Relaxed crystal structures

Mn2OCl2 (I4/mmm), relaxed in r2SCAN+U:
{"group": "I4/mmm", "cell": {"a": 4.124, "c": 11.637}, "sites": [["Mn", "4c", 0, 0.5, 0], ["O", "2a", 0, 0, 0], ["Cl", "4e", 0, 0, 0.3553]]}

MnMoCl4 (P422), relaxed in r2SCAN+U:
{"group": "P422", "cell": {"a": 7.094, "c": 6.591}, "sites": [["Mo", "2g", 0, 0, 0.2292], ["Mn", "2e", 0.5, 0, 0], ["Cl", "8p", 0.3072, 0.1678, 0.242]]}

MnMoSCl3 (Pm), relaxed in r2SCAN+U:
{"group": "Pm", "cell": {"a": 12.435, "b": 3.714, "c": 5.945, "beta": 89.68}, "sites": [["Mo", "1a", 0, 0, 0], ["Mo", "1b", 0.23, 0.5, 0.0213], ["Mn", "1a", 0.5002, 0, 0.0181], ["Mn", "1b", 0.7472, 0.5, 0.5147], ["S", "1b", 0.0732, 0.5, 0.774], ["S", "1a", 0.1564, 0, 0.2478], ["Cl", "1a", 0.8263, 0, 0.7474], ["Cl", "1a", 0.3264, 0, 0.785], ["Cl", "1b", 0.5796, 0.5, 0.7835], ["Cl", "1b", 0.9088, 0.5, 0.242], ["Cl", "1b", 0.4099, 0.5, 0.2463], ["Cl", "1a", 0.6616, 0, 0.2899]]}

MnTiCl4 (C2/c), relaxed in r2SCAN+U:
{"group": "C2/c", "cell": {"a": 7.202, "b": 12.97, "c": 6.129, "beta": 96.11}, "sites": [["Ti", "4a", 0, 0, 0], ["Mn", "4c", 0.25, 0.25, 0], ["Cl", "4e", 0, 0.1616, 0.25], ["Cl", "4e", 0, 0.6781, 0.25], ["Cl", "8f", 0.2442, 0.9226, 0.2882]]}

RbMnOCl2 (I4/mcm), relaxed in r2SCAN+U:
{"group": "I4/mcm", "cell": {"a": 7.583, "c": 7.283}, "sites": [["Rb", "4a", 0, 0, 0.25], ["Mn", "4d", 0, 0.5, 0], ["O", "4b", 0, 0.5, 0.25], ["Cl", "8h", 0.2217, 0.7217, 0]]}

KMnOCl2 (I4/mcm), relaxed in r2SCAN+U:
{"group": "I4/mcm", "cell": {"a": 7.338, "c": 7.256}, "sites": [["K", "4a", 0, 0, 0.25], ["Mn", "4d", 0, 0.5, 0], ["O", "4b", 0, 0.5, 0.25], ["Cl", "8h", 0.2311, 0.7311, 0]]}

MnMoSCl3 (C2/c), relaxed in r2SCAN+U:
{"group": "C2/c", "cell": {"a": 7.097, "b": 12.897, "c": 5.963, "beta": 90.49}, "sites": [["Mo", "4a", 0, 0, 0], ["Mn", "4c", 0.25, 0.25, 0], ["S", "4e", 0, 0.1556, 0.25], ["Cl", "4e", 0, 0.6812, 0.25], ["Cl", "8f", 0.2481, 0.9269, 0.2562]]}

TlMnCl3 (R-3c), relaxed in r2SCAN+U:
{"group": "R-3c", "cell": {"a": 7.13, "c": 17.24}, "sites": [["Tl", "6a", 0, 0, 0.25], ["Mn", "6b", 0, 0, 0], ["Cl", "18e", 0.5439, 0, 0.25]]}

Mn2OCl2 (I-4m2), relaxed in r2SCAN+U:
{"group": "I-4m2", "cell": {"a": 3.631, "c": 15.869}, "sites": [["O", "2a", 0, 0, 0], ["Mn", "4f", 0, 0.5, 0.0631], ["Cl", "4e", 0, 0, 0.3422]]}
